Relaxed structures from a DFT study of these cases:
- an O vacancy with added F near the interface of SiO2 on the polar faces of GaN
- an O vacancy near the interface of SiO2 on the polar faces of GaN

They can include metastable forms and reference structures, such as a clean host or a free molecule. Learned potentials proposed many of the starting structures, and made any amorphous part.

A periodic cell (FGa79H6N75O73Si33, net moment 1 μB), relaxed in r2SCAN:
267
Lattice="11.4786 0 0 -0.4415 11.4701 0 0.483 -0.349 25.1699" pbc="T T T"
N 8.412 7.267 0.491
N 2.265 8.842 0.45
N 9.373 4.222 0.691
N 3.219 5.743 0.71
N 0.098 6.485 0.714
N 5.367 8.042 0.698
N 4.547 11.127 0.748
N 1.867 0.434 0.833
N 0.992 3.469 0.833
N 6.238 4.928 0.752
N 10.648 9.572 0.821
N 7.654 10.414 0.805
N 10.306 1.206 0.861
N 7.176 1.956 0.891
N 4.072 2.698 0.852
Ga 10.219 7.743 1.242
Ga 8.007 5.477 1.263
Ga 1.861 7.06 1.273
Ga 7.153 8.6 1.318
Ga 4.029 9.358 1.267
Ga 0.98 10.079 1.325
Ga 6.712 0.153 1.412
Ga 3.663 0.884 1.383
Ga 8.964 2.454 1.404
Ga 2.755 3.992 1.395
Ga 11.115 4.744 1.371
Ga 4.978 6.239 1.381
Ga 0.559 1.69 1.467
Ga 5.835 3.204 1.47
Ga 9.401 10.916 1.451
N 10.224 7.781 3.236
N 2.752 3.981 3.337
N 11.13 4.73 3.321
N 8.039 5.513 3.251
N 4.964 6.272 3.318
N 1.874 7.05 3.253
N 7.161 8.561 3.273
N 4.057 9.321 3.257
N 0.99 10.072 3.288
N 6.727 0.141 3.367
N 3.64 0.912 3.352
N 0.559 1.682 3.398
N 8.93 2.452 3.365
N 5.831 3.205 3.397
N 9.383 10.86 3.386
Ga 3.193 5.772 3.942
Ga 0.094 6.531 3.904
Ga 8.479 7.279 3.932
Ga 5.39 8.063 3.936
Ga 2.314 8.818 3.946
Ga 10.705 9.552 3.935
Ga 1.877 0.383 3.971
Ga 10.262 1.181 4.005
Ga 7.165 1.926 3.995
Ga 4.061 2.694 4.005
Ga 0.985 3.474 3.981
Ga 9.354 4.25 3.954
Ga 6.292 5.004 3.966
Ga 7.61 10.335 3.975
Ga 4.513 11.095 3.965
N 1.869 0.382 5.925
N 7.151 1.927 5.937
N 0.981 3.463 5.918
N 9.35 4.249 5.907
N 6.284 5.004 5.918
N 3.207 5.762 5.891
N 0.104 6.526 5.877
N 8.481 7.283 5.898
N 5.405 8.053 5.906
N 2.324 8.829 5.906
N 10.719 9.562 5.894
N 7.613 10.328 5.931
N 4.521 11.095 5.932
N 10.263 1.167 5.958
N 4.058 2.7 5.955
Ga 8.917 2.456 6.533
Ga 11.129 4.732 6.524
Ga 1.886 7.036 6.508
Ga 10.247 7.795 6.535
Ga 9.393 10.825 6.546
Ga 6.733 0.138 6.566
Ga 3.628 0.897 6.559
Ga 0.57 1.676 6.563
Ga 5.838 3.222 6.56
Ga 2.73 3.996 6.56
Ga 8.032 5.512 6.587
Ga 4.964 6.271 6.572
Ga 7.167 8.552 6.577
Ga 4.09 9.315 6.579
Ga 0.988 10.082 6.577
N 1.914 7.039 8.436
N 6.747 0.137 8.528
N 3.625 0.899 8.514
N 0.588 1.665 8.523
N 8.903 2.449 8.463
N 5.827 3.225 8.51
N 2.702 4.006 8.502
N 11.125 4.71 8.471
N 4.972 6.267 8.54
N 10.244 7.795 8.492
N 7.18 8.553 8.544
N 9.416 10.808 8.498
N 8.015 5.505 8.555
N 4.11 9.311 8.556
N 0.997 10.087 8.557
Ga 10.25 1.17 9.019
Ga 0.142 6.516 8.999
Ga 7.148 1.945 9.139
Ga 4.033 2.725 9.075
Ga 9.355 4.216 9.128
Ga 2.316 8.79 9.147
Ga 4.529 11.128 9.133
Ga 1.888 0.392 9.231
Ga 0.959 3.455 9.188
Ga 6.249 4.981 9.247
Ga 3.199 5.767 9.186
Ga 8.495 7.278 9.204
Ga 5.442 8.021 9.215
Ga 10.729 9.539 9.211
Ga 7.656 10.339 9.172
N 10.218 1.178 10.897
N 0.212 6.516 10.865
N 3.974 2.754 10.962
N 7.112 1.95 11.09
N 9.343 4.2 11.067
N 3.214 5.758 11.112
N 2.357 8.791 11.098
N 7.725 10.361 11.122
N 4.523 11.145 11.121
N 0.888 3.423 11.214
N 8.495 7.261 11.186
N 5.47 8.042 11.244
N 1.915 0.399 11.292
N 6.204 4.949 11.264
N 10.777 9.481 11.257
Ga 4.112 9.333 11.49
Ga 11.093 4.835 11.602
Ga 6.787 0.154 11.713
Ga 3.733 1.041 11.748
Ga 0.419 1.567 11.713
Ga 8.91 2.412 11.673
Ga 5.707 3.113 11.741
Ga 10.337 7.588 11.673
Ga 9.524 10.902 11.684
Ga 2.703 3.993 11.809
Ga 8.007 5.44 11.781
Ga 1.879 6.991 11.792
Ga 7.259 8.613 11.896
Ga 1.083 10.027 11.929
Ga 4.9 6.256 11.977
O 10.629 6.03 13.055
O 10.965 0.332 13.188
O 4.873 2.041 13.226
H 2.709 3.939 13.337
H 1.668 6.918 13.302
O 8.945 1.998 13.441
O 6.654 -0.155 13.46
O 8.19 5.276 13.571
O 7.403 8.938 13.691
O 1.468 9.754 13.676
O 4.794 6.323 13.81
Si 9.613 5.565 14.249
Si 9.832 0.933 14.261
Si 7.082 10.359 14.414
Si 4.966 2.415 14.831
O 8.512 11.119 14.751
O 6.074 3.621 14.885
O 3.18 8.057 14.899
Si 2.402 9.475 14.944
O 3.566 10.622 14.945
O 10.167 4.249 14.981
Si 3.946 6.654 15.149
O 9.633 6.826 15.267
O 3.524 2.909 15.369
O 2.835 5.476 15.414
O 10.595 1.679 15.475
O 1 3.496 15.741
O 6.117 10.238 15.729
O 5.429 1.183 15.763
Si 10.908 3.201 15.959
Si 2.513 4.003 16.004
O 7.382 5.849 16.034
Si 4.74 11.061 15.981
Si 6.793 4.318 16.165
O 1.582 9.543 16.322
Si 8.537 6.948 16.437
O 4.811 6.801 16.556
O 7.924 3.31 16.712
O 8.217 8.529 16.657
O 10.553 9.841 16.86
O 5.638 4.448 17.302
O 10.363 3.343 17.495
Si 0.542 9.574 17.529
Si 9.067 9.649 17.485
O 4.202 10.758 17.484
O 2.651 4.043 17.599
O 8.176 10.987 17.665
Si 5.299 5.938 17.867
O 9.143 6.475 17.862
Si 8.829 3.21 18.064
O 0.588 8.154 18.338
O 0.952 10.799 18.536
O 6.633 6.437 18.693
O 8.564 1.821 18.823
O 4.099 5.807 18.936
Si 4.883 -0.194 18.998
Si 8.031 0.309 18.97
Si 2.804 4.827 18.988
O 9.413 9.209 19.014
O 6.442 0.191 19.082
O 8.39 4.378 19.107
Si 8.171 5.986 19.069
O 4.065 1.188 19.244
O 1.508 5.762 19.268
Si 1.041 7.273 19.628
Si 1.209 -0.128 20.062
O 3.025 3.644 20.066
O 3.994 10.119 20.08
O 1.758 1.374 20.338
Si 3.238 2.067 20.336
O 2.333 8.01 20.271
O 8.149 11.078 20.331
O 11.126 -0.272 20.428
Si 9.462 10.14 20.35
O 8.637 6.664 20.453
O 11.27 7.129 20.67
F 6.529 2.533 20.95
Si 2.836 9.376 20.971
O 1.584 10.388 21.07
Si 9.808 7.401 21.304
O 9.563 8.997 21.472
O 4.133 2.014 21.71
O 5.92 0.226 22.137
Si 5.702 1.879 22.132
O 3.198 9.009 22.516
O 9.65 6.832 22.837
O 1.168 7.528 23.432
O 6.307 2.388 23.524
O 4.953 4.493 23.484
O 11.088 4.582 23.488
O 5.561 9.098 23.526
O 9.811 2.267 23.614
O 8.426 4.553 23.642
O 2.354 4.954 23.576
O 6.912 6.645 23.635
O 1.242 1.105 23.705
O 9.697 10.798 23.72
O 3.899 0.22 23.815
O 4.238 6.924 23.783
Si 2.23 8.65 23.796
O 8.214 8.711 23.773
O 7.493 -0.204 23.873
Ga 0.797 5.834 23.933
Si 8.483 7.126 23.919
O 1.362 10.029 23.94
Ga 5.169 10.844 23.887
Si 9.811 3.809 24.037
Ga 6.667 4.188 23.978
Ga 10.922 0.921 24.055
Si 3.789 5.378 24.083
Si 5.664 7.647 24.096
Si 2.36 0.067 24.215
Si 8.269 10.258 24.191
H 7.616 1.564 25.034
H 4.627 2.335 24.999
H 1.49 3.071 24.979
H 11.124 9.334 24.973

A periodic cell (FGa79H6N75O73Si33, charge +1), relaxed in r2SCAN:
267
Lattice="11.4786 0 0 -0.4415 11.4701 0 0.483 -0.349 25.1699" pbc="T T T"
N 2.276 8.883 0.41
N 8.442 7.236 0.495
N 4.562 11.153 0.572
N 9.36 4.212 0.687
N 6.227 4.905 0.712
N 3.198 5.761 0.713
N 0.095 6.512 0.713
N 5.395 8.04 0.676
N 1.896 0.521 0.76
N 0.99 3.502 0.829
N 10.695 9.604 0.802
N 7.693 10.38 0.815
N 10.295 1.216 0.889
N 7.178 1.951 0.87
N 4.09 2.74 0.914
Ga 10.237 7.772 1.248
Ga 4.054 9.379 1.195
Ga 7.991 5.459 1.253
Ga 1.858 7.091 1.261
Ga 7.179 8.575 1.318
Ga 1.016 10.146 1.283
Ga 6.733 0.14 1.365
Ga 3.702 0.912 1.351
Ga 8.957 2.46 1.426
Ga 2.747 4.016 1.421
Ga 11.101 4.767 1.356
Ga 4.98 6.226 1.358
Ga 0.553 1.73 1.466
Ga 5.857 3.212 1.494
Ga 9.428 10.917 1.474
N 8.041 5.511 3.246
N 1.882 7.064 3.243
N 10.235 7.795 3.235
N 4.076 9.336 3.202
N 1.009 10.098 3.249
N 6.734 0.137 3.328
N 3.662 0.909 3.32
N 11.131 4.739 3.313
N 4.971 6.27 3.302
N 7.174 8.553 3.27
N 0.571 1.692 3.392
N 8.934 2.454 3.378
N 5.849 3.206 3.413
N 2.754 3.99 3.355
N 9.399 10.862 3.399
Ga 3.202 5.784 3.941
Ga 0.104 6.538 3.899
Ga 8.491 7.275 3.93
Ga 5.397 8.063 3.913
Ga 2.333 8.836 3.914
Ga 10.729 9.56 3.928
Ga 1.896 0.396 3.958
Ga 10.275 1.186 4.008
Ga 7.172 1.917 3.999
Ga 4.071 2.697 3.998
Ga 0.986 3.487 3.986
Ga 9.358 4.256 3.958
Ga 6.299 5.009 3.973
Ga 7.618 10.331 3.962
Ga 4.529 11.093 3.951
N 1.887 0.384 5.914
N 7.161 1.92 5.941
N 0.991 3.463 5.923
N 9.361 4.246 5.913
N 6.293 5 5.927
N 3.221 5.76 5.893
N 0.117 6.522 5.875
N 8.494 7.276 5.898
N 5.415 8.047 5.893
N 2.341 8.829 5.884
N 10.74 9.558 5.886
N 7.623 10.323 5.923
N 4.535 11.091 5.92
N 10.277 1.166 5.958
N 4.071 2.695 5.953
Ga 8.929 2.451 6.534
Ga 11.139 4.73 6.528
Ga 1.899 7.036 6.5
Ga 10.261 7.79 6.529
Ga 9.408 10.82 6.532
Ga 6.746 0.132 6.564
Ga 3.645 0.895 6.557
Ga 0.584 1.673 6.561
Ga 5.849 3.217 6.568
Ga 2.743 3.992 6.561
Ga 8.042 5.506 6.592
Ga 4.974 6.268 6.576
Ga 7.177 8.543 6.568
Ga 4.105 9.309 6.567
Ga 1.007 10.08 6.563
N 1.929 7.025 8.435
N 6.761 0.13 8.528
N 3.644 0.891 8.517
N 0.601 1.655 8.523
N 8.916 2.439 8.468
N 5.841 3.218 8.528
N 2.72 3.993 8.511
N 11.139 4.699 8.479
N 10.258 7.782 8.492
N 7.192 8.535 8.545
N 1.014 10.075 8.545
N 9.433 10.797 8.487
N 8.024 5.489 8.565
N 4.985 6.253 8.554
N 4.128 9.299 8.552
Ga 10.263 1.158 9.016
Ga 0.157 6.505 9.001
Ga 7.165 1.936 9.146
Ga 4.048 2.715 9.091
Ga 9.369 4.205 9.133
Ga 2.333 8.777 9.134
Ga 4.546 11.115 9.127
Ga 1.903 0.381 9.219
Ga 0.975 3.443 9.191
Ga 3.212 5.753 9.196
Ga 8.511 7.257 9.203
Ga 5.455 8.005 9.218
Ga 10.745 9.528 9.194
Ga 7.673 10.325 9.151
Ga 6.263 4.972 9.271
N 10.233 1.16 10.898
N 0.223 6.499 10.871
N 3.992 2.736 10.992
N 7.133 1.936 11.11
N 9.36 4.182 11.074
N 3.227 5.732 11.133
N 2.375 8.768 11.083
N 7.746 10.34 11.099
N 4.545 11.124 11.124
N 0.909 3.405 11.225
N 8.516 7.222 11.194
N 1.933 0.378 11.273
N 6.217 4.937 11.322
N 5.482 8.016 11.274
N 10.795 9.466 11.255
Ga 4.125 9.315 11.486
Ga 11.109 4.815 11.606
Ga 6.811 0.128 11.695
Ga 3.741 1.008 11.736
Ga 0.44 1.547 11.718
Ga 8.936 2.396 11.685
Ga 10.351 7.575 11.67
Ga 9.545 10.885 11.661
Ga 5.724 3.089 11.763
Ga 2.712 3.972 11.834
Ga 8.035 5.407 11.827
Ga 1.889 6.976 11.789
Ga 7.291 8.589 11.863
Ga 1.105 10.011 11.903
Ga 4.894 6.238 12.024
O 10.664 5.99 13.082
O 11.07 0.372 13.184
O 4.862 1.991 13.275
H 1.684 6.905 13.3
H 2.706 3.922 13.378
O 6.759 -0.163 13.453
O 9.049 2.034 13.467
O 8.26 5.16 13.621
O 7.55 8.92 13.642
O 1.551 9.734 13.638
O 4.658 6.3 13.885
Si 9.934 0.949 14.258
Si 9.677 5.51 14.288
Si 7.223 10.336 14.359
O 8.632 11.112 14.713
Si 5.001 2.293 14.881
Si 2.412 9.432 14.944
O 3.734 10.393 14.894
O 6.033 3.562 14.961
O 10.325 4.254 15.072
O 2.935 7.904 15.086
Si 3.881 6.615 15.264
O 9.634 6.777 15.3
O 10.663 1.666 15.52
O 3.556 2.737 15.528
O 2.916 5.335 15.748
O 6.292 10.153 15.681
O 5.462 1.035 15.781
Si 4.88 10.885 15.934
O 7.328 5.876 16.047
Si 10.923 3.16 16.088
O 1.056 3.412 16.112
Si 2.59 3.828 16.159
Si 6.743 4.344 16.197
O 1.583 9.772 16.276
Si 8.532 6.932 16.454
O 4.793 6.885 16.623
O 8.267 8.52 16.692
O 7.883 3.36 16.762
O 10.522 9.981 16.792
O 5.569 4.506 17.323
O 4.423 10.453 17.435
Si 9.084 9.686 17.483
Si 0.516 9.771 17.452
O 10.297 3.284 17.59
O 8.16 10.999 17.69
O 2.819 3.84 17.928
Si 5.277 5.999 17.905
O 9.105 6.428 17.886
Si 8.751 3.213 18.128
O 0.54 8.36 18.271
O 3.467 2.638 18.529
O 0.918 10.987 18.456
O 6.598 6.468 18.734
O 8.414 1.835 18.877
O 1.392 5.94 18.87
Si 8.056 0.278 19.03
O 4.069 5.884 19
O 9.499 9.266 19.001
Si 4.617 10.814 18.988
Si 8.126 5.988 19.104
O 6.48 0.027 19.213
O 8.315 4.377 19.178
Si 2.7 5.08 19.16
F 4.004 0.505 19.276
Si 0.904 7.381 19.491
Si 1.334 -0.072 20.026
O 4.214 9.603 19.979
Si 2.987 2.51 20.226
O 1.736 1.492 20.26
O 2.193 7.942 20.271
O 2.543 4.077 20.398
Si 9.579 10.146 20.374
O 8.306 11.134 20.361
O 8.555 6.692 20.477
O 11.173 7.084 20.531
O 10.871 11.103 20.542
Si 2.928 9.235 20.924
O 1.908 10.489 20.883
O 4.159 2.242 21.288
Si 9.771 7.382 21.294
O 9.585 8.978 21.474
O 5.263 0.027 22.27
O 3.234 8.832 22.454
Si 4.828 1.536 22.618
O 9.67 6.771 22.811
O 6.07 2.265 23.37
O 5.698 8.988 23.402
O 4.863 4.433 23.512
O 11.05 4.611 23.528
O 2.3 5.102 23.543
O 1.056 7.707 23.513
O 9.743 2.255 23.6
O 8.35 4.451 23.612
O 6.965 6.585 23.629
O 1.063 1.206 23.667
O 3.604 1.244 23.718
Ga 5.556 10.74 23.738
O 7.749 -0.232 23.763
O 4.292 6.901 23.789
Si 2.263 8.725 23.771
O 8.305 8.653 23.784
O 1.722 10.269 23.772
O 9.874 10.677 23.795
Ga 6.584 4.012 23.915
Ga 0.73 5.939 23.927
Si 8.52 7.067 23.924
Si 9.773 3.793 24.032
Ga 10.815 0.914 24.088
Si 3.754 5.396 24.091
Si 5.73 7.582 24.075
Si 2.316 0.361 24.16
Si 8.409 10.187 24.212
H 7.652 1.565 25.013
H 1.479 3.113 24.975
H 11.107 9.361 24.954
H 4.611 2.403 25.064

A periodic cell (FGa79H6N75O73Si33, charge +1), relaxed in r2SCAN:
267
Lattice="11.4786 0 0 -0.4415 11.4701 0 0.483 -0.349 25.1699" pbc="T T T"
N 2.306 8.924 0.415
N 8.46 7.284 0.546
N 4.594 11.185 0.573
N 9.378 4.255 0.684
N 6.253 4.955 0.709
N 3.223 5.81 0.696
N 0.113 6.551 0.701
N 5.426 8.085 0.67
N 1.895 0.536 0.814
N 1.011 3.544 0.826
N 10.716 9.636 0.809
N 7.724 10.428 0.829
N 10.317 1.259 0.889
N 7.197 1.999 0.867
N 4.111 2.797 0.934
Ga 1.877 7.134 1.232
Ga 10.261 7.809 1.246
Ga 4.077 9.418 1.181
Ga 6.758 0.187 1.348
Ga 3.724 0.957 1.314
Ga 11.12 4.81 1.335
Ga 8.011 5.5 1.251
Ga 5.001 6.274 1.339
Ga 7.198 8.628 1.323
Ga 1.035 10.167 1.291
Ga 8.977 2.502 1.406
Ga 2.764 4.071 1.406
Ga 0.568 1.777 1.467
Ga 5.881 3.263 1.484
Ga 9.459 10.961 1.47
N 8.057 5.563 3.243
N 1.895 7.117 3.229
N 10.253 7.846 3.237
N 4.089 9.386 3.195
N 6.751 0.191 3.316
N 3.677 0.961 3.301
N 2.764 4.05 3.347
N 11.144 4.795 3.302
N 4.984 6.325 3.291
N 7.188 8.608 3.273
N 1.021 10.142 3.259
N 0.583 1.749 3.394
N 8.95 2.508 3.365
N 5.867 3.261 3.405
N 9.418 10.914 3.399
Ga 1.912 0.449 3.928
Ga 9.374 4.308 3.935
Ga 6.313 5.064 3.947
Ga 3.212 5.843 3.918
Ga 0.12 6.591 3.879
Ga 8.506 7.328 3.911
Ga 5.41 8.118 3.89
Ga 2.346 8.884 3.897
Ga 10.742 9.611 3.92
Ga 7.633 10.389 3.94
Ga 4.543 11.149 3.919
Ga 10.287 1.241 3.989
Ga 7.189 1.97 3.972
Ga 4.084 2.749 3.96
Ga 0.996 3.545 3.964
N 1.891 0.448 5.89
N 10.282 1.23 5.944
N 7.173 1.98 5.915
N 4.077 2.757 5.919
N 0.99 3.53 5.904
N 9.373 4.309 5.895
N 6.304 5.064 5.902
N 3.22 5.831 5.883
N 0.126 6.587 5.869
N 8.505 7.338 5.882
N 5.423 8.113 5.873
N 2.345 8.891 5.877
N 10.744 9.62 5.884
N 7.632 10.388 5.901
N 4.544 11.155 5.892
Ga 6.753 0.195 6.529
Ga 3.65 0.957 6.511
Ga 0.589 1.739 6.525
Ga 8.934 2.518 6.505
Ga 5.858 3.276 6.516
Ga 2.747 4.049 6.509
Ga 11.144 4.797 6.506
Ga 4.986 6.333 6.528
Ga 1.898 7.105 6.485
Ga 10.266 7.853 6.508
Ga 7.189 8.611 6.53
Ga 4.112 9.379 6.525
Ga 1.01 10.151 6.532
Ga 9.409 10.887 6.507
Ga 8.054 5.569 6.559
N 8.915 2.518 8.44
N 6.762 0.197 8.492
N 3.64 0.959 8.47
N 0.597 1.736 8.489
N 5.847 3.281 8.471
N 2.712 4.051 8.461
N 11.138 4.784 8.469
N 8.036 5.56 8.532
N 4.991 6.324 8.508
N 1.914 7.115 8.454
N 10.258 7.853 8.481
N 7.2 8.611 8.502
N 4.125 9.381 8.515
N 1.008 10.163 8.528
N 9.427 10.872 8.463
Ga 10.26 1.236 8.974
Ga 4.058 2.778 9.022
Ga 0.13 6.577 8.986
Ga 7.164 2.001 9.105
Ga 9.369 4.273 9.117
Ga 3.222 5.799 9.082
Ga 5.46 8.092 9.148
Ga 2.342 8.9 9.08
Ga 7.666 10.399 9.128
Ga 4.547 11.2 9.085
Ga 1.902 0.475 9.179
Ga 0.966 3.518 9.156
Ga 6.276 5.029 9.197
Ga 8.501 7.331 9.166
Ga 10.733 9.61 9.159
N 10.22 1.247 10.851
N 4 2.814 10.909
N 0.198 6.59 10.916
N 3.204 5.79 11.049
N 7.121 2.003 11.062
N 9.36 4.26 11.064
N 2.376 8.907 11.116
N 7.728 10.413 11.077
N 4.529 11.219 11.07
N 1.922 0.488 11.235
N 0.885 3.494 11.185
N 6.221 5 11.217
N 8.504 7.298 11.157
N 5.482 8.11 11.156
N 10.774 9.547 11.2
Ga 1.935 7.097 11.395
Ga 4.173 9.422 11.479
Ga 9.51 10.969 11.627
Ga 6.798 0.21 11.694
Ga 3.748 1.109 11.696
Ga 0.414 1.635 11.664
Ga 8.913 2.463 11.653
Ga 5.722 3.165 11.715
Ga 11.089 4.878 11.658
Ga 10.302 7.691 11.66
Ga 2.709 4.004 11.76
Ga 8.016 5.485 11.778
Ga 4.927 6.323 11.829
Ga 7.267 8.66 11.839
Ga 1.036 10.159 11.875
O 10.939 0.343 13.118
O 4.932 2.097 13.195
O 10.669 6.043 13.154
H 2.769 3.867 13.266
O 8.892 1.962 13.399
O 6.138 11.167 13.387
O 8.195 5.243 13.558
O 4.579 6.525 13.574
O 7.462 8.88 13.631
O 1.286 10.05 13.662
Si 9.8 0.899 14.204
Si 9.595 5.495 14.3
O 2.306 7.761 14.308
Si 7.076 10.281 14.36
H 1.512 7.264 14.573
O 8.48 11.085 14.668
Si 4.926 2.313 14.846
Si 2.155 9.427 14.837
Si 3.716 6.619 14.929
O 3.616 10.09 14.888
O 10.174 4.145 14.96
O 2.648 5.356 14.974
O 6.029 3.47 15.166
O 3.478 2.843 15.315
O 10.582 1.59 15.426
O 9.52 6.649 15.42
O 5.192 0.917 15.592
O 1.006 3.383 15.746
O 6.15 10.139 15.686
Si 10.918 3.091 15.94
Si 2.488 4.001 15.861
Si 4.694 10.793 15.928
O 7.181 5.742 16.187
O 4.22 7.266 16.213
O 1.444 9.34 16.248
Si 6.711 4.203 16.448
Si 8.39 6.759 16.578
O 8.094 8.34 16.755
O 7.979 3.312 16.915
O 10.453 9.623 16.874
O 2.796 4.397 17.361
O 4.182 10.616 17.443
O 10.459 3.16 17.493
Si 0.457 9.436 17.524
Si 8.978 9.447 17.541
O 5.648 4.186 17.661
O 8.127 10.809 17.687
O 9.041 6.275 17.979
Si 8.978 3.034 18.17
O 0.575 8.081 18.408
O 0.884 10.714 18.433
O 8.648 1.621 18.849
Si 2.747 4.757 18.917
O 6.409 0.166 19.038
Si 8.005 0.152 18.987
Si 4.425 11.173 18.953
Si 5.595 4.847 19.135
O 9.333 8.997 19.059
O 3.973 1.035 19.184
O 1.475 5.699 19.207
O 6.802 5.894 19.346
O 8.794 4.12 19.355
O 4.138 5.471 19.368
Si 8.415 5.691 19.35
O 2.634 3.358 19.682
Si 1.142 7.208 19.66
O 4.03 10.006 20.018
Si 0.714 11.127 20.008
Si 3.087 1.925 20.216
F 5.836 3.672 20.17
O 2.524 7.834 20.202
O 8.073 10.88 20.349
O 1.681 1.126 20.376
Si 9.405 9.968 20.363
O 10.629 11.016 20.361
O 8.978 6.433 20.641
O 11.502 7.133 20.849
Si 2.913 9.236 20.906
O 1.539 10.094 20.923
Si 10.025 7.332 21.455
O 9.603 8.889 21.531
O 3.934 2.191 21.565
O 5.329 0.079 22.3
O 3.268 8.922 22.463
Si 4.83 1.539 22.733
O 9.85 6.822 23.014
O 5.767 9.018 23.381
O 6.063 2.295 23.483
O 4.912 4.501 23.493
O 11.119 4.573 23.537
O 2.333 5.149 23.53
O 1.104 7.731 23.534
O 9.749 2.266 23.621
O 8.386 4.476 23.6
O 7.035 6.625 23.643
O 1.121 1.263 23.713
Ga 5.608 10.76 23.736
O 7.795 -0.185 23.785
O 4.336 6.955 23.783
O 8.345 8.695 23.82
Si 2.291 8.769 23.762
O 1.689 10.287 23.813
O 9.923 10.71 23.806
O 3.702 1.141 23.906
Ga 6.618 4.054 23.904
Ga 0.744 5.964 23.901
Si 9.802 3.811 24.023
Si 8.58 7.12 23.98
Ga 10.861 0.951 24.078
Si 3.789 5.448 24.063
Si 5.783 7.618 24.062
Si 2.328 0.363 24.221
Si 8.454 10.233 24.225
H 7.662 1.615 25.009
H 1.495 3.145 24.971
H 11.139 9.396 24.961
H 4.658 2.472 25.087
